Relaxed structures from a DFT study of the reaction SiHCl3(g) → SiHCl2* + Cl* (dissociative adsorption; SiHCl2 goes to the Ge atom and Cl to the Si atom) at the two atoms of one dimer (bare Si and bare Ge) on otherwise H-covered Si0.75Ge0.25(001)-2×1, strained to the lattice of Si (−1.0%)

They can include metastable forms and reference structures, such as a clean host or a free molecule. Learned potentials proposed many of the starting structures, and made any amorphous part.

A slab (Cl3Ge28H47Si85), relaxed in r2SCAN+rVV10 with the first 64 atoms held:
163
Lattice="15.3748 0 0 0 15.3748 0 0 0 27.5" pbc="T T F"
H 1.922 0.796 6.033
H 5.766 0.796 6.033
H 9.609 0.796 6.033
H 13.453 0.758 6
H 1.922 3.047 6.033
H 5.766 3.047 6.033
H 9.609 3.047 6.033
H 13.453 3.085 6
H 1.922 4.64 6.033
H 5.766 4.64 6.033
H 9.609 4.602 6
H 13.453 4.602 6
H 1.922 6.891 6.033
H 5.766 6.891 6.033
H 9.609 6.929 6
H 13.453 6.929 6
H 1.922 8.446 6
H 5.766 8.483 6.033
H 9.609 8.483 6.033
H 13.453 8.483 6.033
H 5.766 10.735 6.033
H 9.609 10.735 6.033
H 13.453 10.735 6.033
H 1.922 10.773 6
H 1.922 12.327 6.033
H 5.766 12.327 6.033
H 9.609 12.327 6.033
H 13.453 12.327 6.033
H 1.922 14.579 6.033
H 5.766 14.579 6.033
H 9.609 14.579 6.033
H 13.453 14.579 6.033
Si 1.922 1.922 7.009
Si 5.766 1.922 7.009
Si 9.609 1.922 7.009
Ge 13.453 1.922 7.009
Si 1.922 5.766 7.009
Si 5.766 5.766 7.009
Ge 9.609 5.766 7.009
Ge 13.453 5.766 7.009
Ge 1.922 9.609 7.009
Si 5.766 9.609 7.009
Si 9.609 9.609 7.009
Si 13.453 9.609 7.009
Si 1.922 13.453 7.009
Si 5.766 13.453 7.009
Si 9.609 13.453 7.009
Si 13.453 13.453 7.009
Si 0 1.922 8.391
Ge 3.844 1.922 8.391
Si 7.687 1.922 8.391
Si 11.531 1.922 8.391
Ge 0 5.766 8.391
Si 3.844 5.766 8.391
Si 7.687 5.766 8.391
Si 11.531 5.766 8.391
Si 0 9.609 8.391
Si 3.844 9.609 8.391
Si 7.687 9.609 8.391
Si 11.531 9.609 8.391
Ge 0 13.453 8.391
Ge 3.844 13.453 8.391
Si 7.687 13.453 8.391
Si 11.531 13.453 8.391
Si 7.632 3.846 9.738
Si 11.575 3.844 9.739
Si 7.68 11.53 9.74
Si 11.547 11.532 9.739
Si 7.66 0 9.76
Ge 11.565 -0.001 9.792
Si 15.35 0.025 9.776
Si 15.341 3.819 9.776
Si 3.855 3.868 9.769
Si 0.003 7.713 9.765
Si 3.863 7.69 9.752
Ge 7.659 7.686 9.795
Ge 11.552 7.688 9.782
Si 3.853 11.508 9.763
Si 15.367 11.504 9.766
Ge 3.876 15.371 9.844
Si 9.612 11.534 11.04
Si 1.885 0.006 11.106
Si 9.58 -0.001 11.082
Si 1.912 3.843 11.061
Ge 9.6 3.849 11.059
Si 1.932 7.691 11.064
Si 9.613 7.694 11.13
Si 1.925 11.52 11.067
Si 13.489 0.008 11.236
Si 5.754 3.843 11.178
Si 13.443 3.814 11.2
Si 5.727 7.689 11.206
Ge 13.453 11.527 11.221
Ge 5.772 11.554 11.211
Si 5.813 15.353 11.25
Ge 13.499 7.711 11.253
Si 1.91 1.938 12.4
Si 9.611 1.906 12.409
Si 1.901 5.763 12.384
Si 9.656 5.778 12.441
Si 1.921 9.605 12.4
Si 9.661 9.636 12.403
Si 1.922 13.443 12.394
Si 9.6 13.444 12.373
Ge 5.741 1.934 12.643
Si 13.424 1.919 12.62
Ge 5.717 5.762 12.629
Si 13.496 13.477 12.625
Ge 13.44 5.723 12.677
Ge 5.758 9.584 12.675
Si 13.441 9.624 12.698
Si 5.789 13.467 12.674
Ge 0.071 1.938 13.925
Si 11.425 1.922 13.885
Si 3.694 1.952 13.905
Si 0.123 5.761 13.91
Si 3.68 5.761 13.907
Si 11.428 9.547 13.946
Si 0.106 9.612 13.896
Si 3.703 9.579 13.93
Si 7.832 9.654 13.904
Si 0.116 13.44 13.895
Si 7.823 13.432 13.903
Si 3.742 13.457 13.875
Ge 11.455 13.454 13.887
Ge 7.803 1.902 13.96
Ge 7.782 5.763 13.962
Si 11.414 5.828 13.972
Si 8.784 7.733 14.804
Si 10.835 0.018 15.136
Si 3.117 3.854 15.147
Si 10.927 3.851 15.133
Si 0.685 7.691 15.122
Si 3.084 7.669 15.139
Si 0.683 11.526 15.131
Si 8.466 11.54 15.141
Si 10.866 11.497 15.126
Si 0.686 15.346 15.14
Ge 3.126 0.002 15.155
Si 0.719 3.875 15.171
Ge 3.126 11.538 15.161
Si 8.436 15.318 15.161
Ge 8.497 3.832 15.261
Ge 11.089 7.7 15.532
H 11.396 0.014 16.519
H 11.5 3.801 16.511
H 3.692 3.855 16.525
H 3.602 7.645 16.536
H 0.136 7.689 16.51
H 0.132 11.53 16.518
H 7.913 11.537 16.527
H 11.388 11.535 16.525
H 0.141 15.33 16.529
H 0.174 3.887 16.56
H 7.831 7.78 16.567
H 3.682 11.569 16.593
H 7.9 15.292 16.554
H 3.698 15.368 16.58
H 7.938 3.852 16.691
Cl 5.801 9.459 17.675
Si 7.022 7.856 17.826
Cl 5.963 6.139 17.962
Cl 8.311 8.055 19.365

A slab (Cl3Ge28H47Si85), relaxed in r2SCAN+rVV10 with the first 64 atoms held:
163
Lattice="15.3748 0 0 0 15.3748 0 0 0 27.5" pbc="T T F"
H 1.922 0.796 6.033
H 5.766 0.796 6.033
H 9.609 0.796 6.033
H 13.453 0.758 6
H 1.922 3.047 6.033
H 5.766 3.047 6.033
H 9.609 3.047 6.033
H 13.453 3.085 6
H 1.922 4.64 6.033
H 5.766 4.64 6.033
H 9.609 4.602 6
H 13.453 4.602 6
H 1.922 6.891 6.033
H 5.766 6.891 6.033
H 9.609 6.929 6
H 13.453 6.929 6
H 1.922 8.446 6
H 5.766 8.483 6.033
H 9.609 8.483 6.033
H 13.453 8.483 6.033
H 5.766 10.735 6.033
H 9.609 10.735 6.033
H 13.453 10.735 6.033
H 1.922 10.773 6
H 1.922 12.327 6.033
H 5.766 12.327 6.033
H 9.609 12.327 6.033
H 13.453 12.327 6.033
H 1.922 14.579 6.033
H 5.766 14.579 6.033
H 9.609 14.579 6.033
H 13.453 14.579 6.033
Si 1.922 1.922 7.009
Si 5.766 1.922 7.009
Si 9.609 1.922 7.009
Ge 13.453 1.922 7.009
Si 1.922 5.766 7.009
Si 5.766 5.766 7.009
Ge 9.609 5.766 7.009
Ge 13.453 5.766 7.009
Ge 1.922 9.609 7.009
Si 5.766 9.609 7.009
Si 9.609 9.609 7.009
Si 13.453 9.609 7.009
Si 1.922 13.453 7.009
Si 5.766 13.453 7.009
Si 9.609 13.453 7.009
Si 13.453 13.453 7.009
Si 0 1.922 8.391
Ge 3.844 1.922 8.391
Si 7.687 1.922 8.391
Si 11.531 1.922 8.391
Ge 0 5.766 8.391
Si 3.844 5.766 8.391
Si 7.687 5.766 8.391
Si 11.531 5.766 8.391
Si 0 9.609 8.391
Si 3.844 9.609 8.391
Si 7.687 9.609 8.391
Si 11.531 9.609 8.391
Ge 0 13.453 8.391
Ge 3.844 13.453 8.391
Si 7.687 13.453 8.391
Si 11.531 13.453 8.391
Si 7.629 3.846 9.739
Si 11.57 3.845 9.741
Si 7.678 11.531 9.739
Si 11.548 11.533 9.737
Si 7.66 0 9.76
Si 15.35 0.025 9.776
Si 15.342 3.818 9.775
Si 3.856 3.869 9.771
Si 0.004 7.713 9.765
Si 3.864 7.689 9.752
Ge 7.659 7.685 9.796
Ge 11.552 7.687 9.781
Si 3.854 11.508 9.763
Si 15.368 11.505 9.765
Ge 3.876 15.371 9.844
Ge 11.565 15.373 9.793
Si 9.612 11.539 11.035
Si 1.885 0.006 11.107
Si 9.58 0 11.083
Si 1.912 3.843 11.062
Ge 9.593 3.855 11.065
Si 1.933 7.69 11.063
Si 9.615 7.695 11.13
Si 1.925 11.522 11.065
Si 13.489 0.006 11.237
Si 5.754 3.845 11.183
Si 13.443 3.809 11.195
Si 5.729 7.686 11.207
Ge 13.454 11.53 11.217
Ge 5.773 11.552 11.213
Si 5.813 15.353 11.25
Ge 13.5 7.711 11.252
Si 1.91 1.937 12.4
Si 9.61 1.908 12.409
Si 1.904 5.762 12.385
Si 1.92 9.606 12.395
Si 9.667 9.641 12.396
Si 1.923 13.442 12.395
Si 9.6 13.444 12.373
Si 9.65 5.786 12.454
Ge 5.741 1.934 12.645
Si 13.424 1.918 12.619
Ge 5.721 5.764 12.64
Si 13.495 13.474 12.628
Ge 13.443 5.717 12.669
Ge 5.763 9.579 12.675
Si 13.444 9.63 12.692
Si 5.788 13.467 12.673
Ge 0.07 1.937 13.925
Si 11.425 1.919 13.884
Si 3.693 1.951 13.906
Si 0.121 5.757 13.906
Si 3.68 5.76 13.915
Si 0.105 9.617 13.891
Si 3.701 9.58 13.924
Si 7.842 9.644 13.902
Si 11.434 9.556 13.939
Si 0.118 13.438 13.898
Si 7.822 13.427 13.901
Si 3.743 13.455 13.877
Ge 11.453 13.451 13.89
Ge 7.803 1.9 13.962
Ge 7.774 5.768 14.002
Si 11.424 5.818 13.966
Si 8.837 7.729 14.766
Si 10.834 0.016 15.136
Si 10.932 3.847 15.136
Si 0.666 7.692 15.113
Si 3.06 7.673 15.127
Si 0.687 11.525 15.134
Si 8.456 11.534 15.142
Si 10.858 11.495 15.133
Si 0.686 15.345 15.141
Ge 3.126 0.001 15.156
Si 0.717 3.874 15.171
Si 3.114 3.851 15.152
Ge 3.131 11.535 15.164
Si 8.435 15.314 15.161
Ge 8.503 3.823 15.27
Ge 11.113 7.697 15.51
H 5.929 8.659 16.196
H 11.395 0.014 16.519
H 3.686 3.848 16.53
H 11.51 3.797 16.511
H 0.122 7.691 16.503
H 3.545 7.666 16.536
H 0.134 11.525 16.519
H 7.878 11.524 16.518
H 11.385 11.531 16.53
H 0.14 15.33 16.529
H 0.168 3.888 16.558
H 3.7 11.551 16.59
H 7.9 15.288 16.554
H 3.698 15.368 16.58
H 7.946 3.84 16.7
Si 6.17 8.191 17.567
Cl 5.896 6.18 17.668
Cl 8.106 8.594 18.05
Cl 4.936 9.147 18.86

A slab (Cl3Ge28H47Si85), relaxed in r2SCAN+rVV10 with the first 64 atoms held:
163
Lattice="15.3748 0 0 0 15.3748 0 0 0 27.5" pbc="T T F"
H 1.922 0.796 6.033
H 5.766 0.796 6.033
H 9.609 0.796 6.033
H 13.453 0.758 6
H 1.922 3.047 6.033
H 5.766 3.047 6.033
H 9.609 3.047 6.033
H 13.453 3.085 6
H 1.922 4.64 6.033
H 5.766 4.64 6.033
H 9.609 4.602 6
H 13.453 4.602 6
H 1.922 6.891 6.033
H 5.766 6.891 6.033
H 9.609 6.929 6
H 13.453 6.929 6
H 1.922 8.446 6
H 5.766 8.483 6.033
H 9.609 8.483 6.033
H 13.453 8.483 6.033
H 5.766 10.735 6.033
H 9.609 10.735 6.033
H 13.453 10.735 6.033
H 1.922 10.773 6
H 1.922 12.327 6.033
H 5.766 12.327 6.033
H 9.609 12.327 6.033
H 13.453 12.327 6.033
H 1.922 14.579 6.033
H 5.766 14.579 6.033
H 9.609 14.579 6.033
H 13.453 14.579 6.033
Si 1.922 1.922 7.009
Si 5.766 1.922 7.009
Si 9.609 1.922 7.009
Ge 13.453 1.922 7.009
Si 1.922 5.766 7.009
Si 5.766 5.766 7.009
Ge 9.609 5.766 7.009
Ge 13.453 5.766 7.009
Ge 1.922 9.609 7.009
Si 5.766 9.609 7.009
Si 9.609 9.609 7.009
Si 13.453 9.609 7.009
Si 1.922 13.453 7.009
Si 5.766 13.453 7.009
Si 9.609 13.453 7.009
Si 13.453 13.453 7.009
Si 0 1.922 8.391
Ge 3.844 1.922 8.391
Si 7.687 1.922 8.391
Si 11.531 1.922 8.391
Ge 0 5.766 8.391
Si 3.844 5.766 8.391
Si 7.687 5.766 8.391
Si 11.531 5.766 8.391
Si 0 9.609 8.391
Si 3.844 9.609 8.391
Si 7.687 9.609 8.391
Si 11.531 9.609 8.391
Ge 0 13.453 8.391
Ge 3.844 13.453 8.391
Si 7.687 13.453 8.391
Si 11.531 13.453 8.391
Si 7.631 3.846 9.738
Si 11.576 3.844 9.741
Si 7.68 11.531 9.738
Si 11.549 11.531 9.74
Si 7.66 0 9.76
Ge 11.564 -0.001 9.794
Si 15.349 0.025 9.777
Si 15.341 3.819 9.777
Si 3.854 3.868 9.769
Si 0.003 7.713 9.765
Si 3.862 7.689 9.751
Ge 7.66 7.686 9.794
Ge 11.555 7.688 9.78
Si 3.852 11.508 9.762
Si 15.366 11.504 9.767
Ge 3.875 15.371 9.844
Si 9.613 11.537 11.037
Si 1.884 0.006 11.107
Si 9.578 0 11.084
Si 1.911 3.844 11.063
Ge 9.599 3.848 11.06
Si 1.932 7.691 11.063
Si 9.617 7.695 11.126
Si 1.924 11.521 11.067
Si 13.488 0.008 11.239
Si 5.753 3.841 11.176
Si 13.444 3.814 11.203
Si 5.728 7.688 11.202
Ge 13.454 11.524 11.226
Ge 5.772 11.556 11.207
Si 5.812 15.354 11.248
Ge 13.5 7.711 11.256
Si 1.909 1.937 12.401
Si 9.609 1.907 12.413
Si 1.902 5.765 12.385
Si 9.659 5.78 12.438
Si 1.921 9.604 12.398
Si 9.667 9.637 12.396
Si 1.921 13.443 12.395
Si 9.598 13.444 12.375
Ge 5.74 1.934 12.643
Si 13.423 1.919 12.623
Ge 5.718 5.761 12.624
Si 13.496 13.475 12.629
Ge 13.446 5.725 12.684
Ge 5.759 9.584 12.666
Si 13.445 9.622 12.706
Si 5.786 13.468 12.671
Ge 0.071 1.938 13.927
Si 11.423 1.921 13.89
Si 3.694 1.951 13.904
Si 0.13 5.765 13.918
Si 3.684 5.761 13.905
Si 11.427 9.549 13.948
Si 0.113 9.609 13.904
Si 3.706 9.581 13.921
Si 7.836 9.651 13.889
Si 0.118 13.438 13.899
Si 7.818 13.433 13.901
Si 3.742 13.457 13.876
Ge 11.452 13.455 13.89
Ge 7.799 1.903 13.964
Ge 7.782 5.76 13.957
Si 11.414 5.821 13.971
Si 8.776 7.73 14.794
Si 10.831 0.017 15.139
Si 10.921 3.85 15.139
Si 3.12 3.853 15.146
Si 0.705 7.692 15.134
Si 3.108 7.672 15.14
Si 0.69 11.525 15.135
Si 8.453 11.535 15.134
Si 10.855 11.498 15.128
Si 0.687 15.346 15.142
Ge 3.127 0.002 15.156
Si 0.723 3.874 15.173
Ge 3.133 11.534 15.161
Si 8.432 15.317 15.164
Ge 8.491 3.836 15.265
Ge 11.084 7.694 15.523
H 11.39 0.012 16.523
H 11.497 3.804 16.516
H 3.697 3.856 16.522
H 0.156 7.69 16.522
H 3.662 7.658 16.527
H 0.14 11.528 16.522
H 7.881 11.517 16.515
H 11.375 11.536 16.529
H 0.143 15.33 16.531
H 0.18 3.886 16.563
H 3.7 11.552 16.588
H 7.896 15.287 16.557
H 3.7 15.369 16.58
H 7.923 3.873 16.692
Cl 7.267 7.879 17.301
H 9.556 9.61 17.604
Si 8.649 8.862 18.477
Cl 9.654 7.488 19.566
Cl 7.633 10.122 19.695
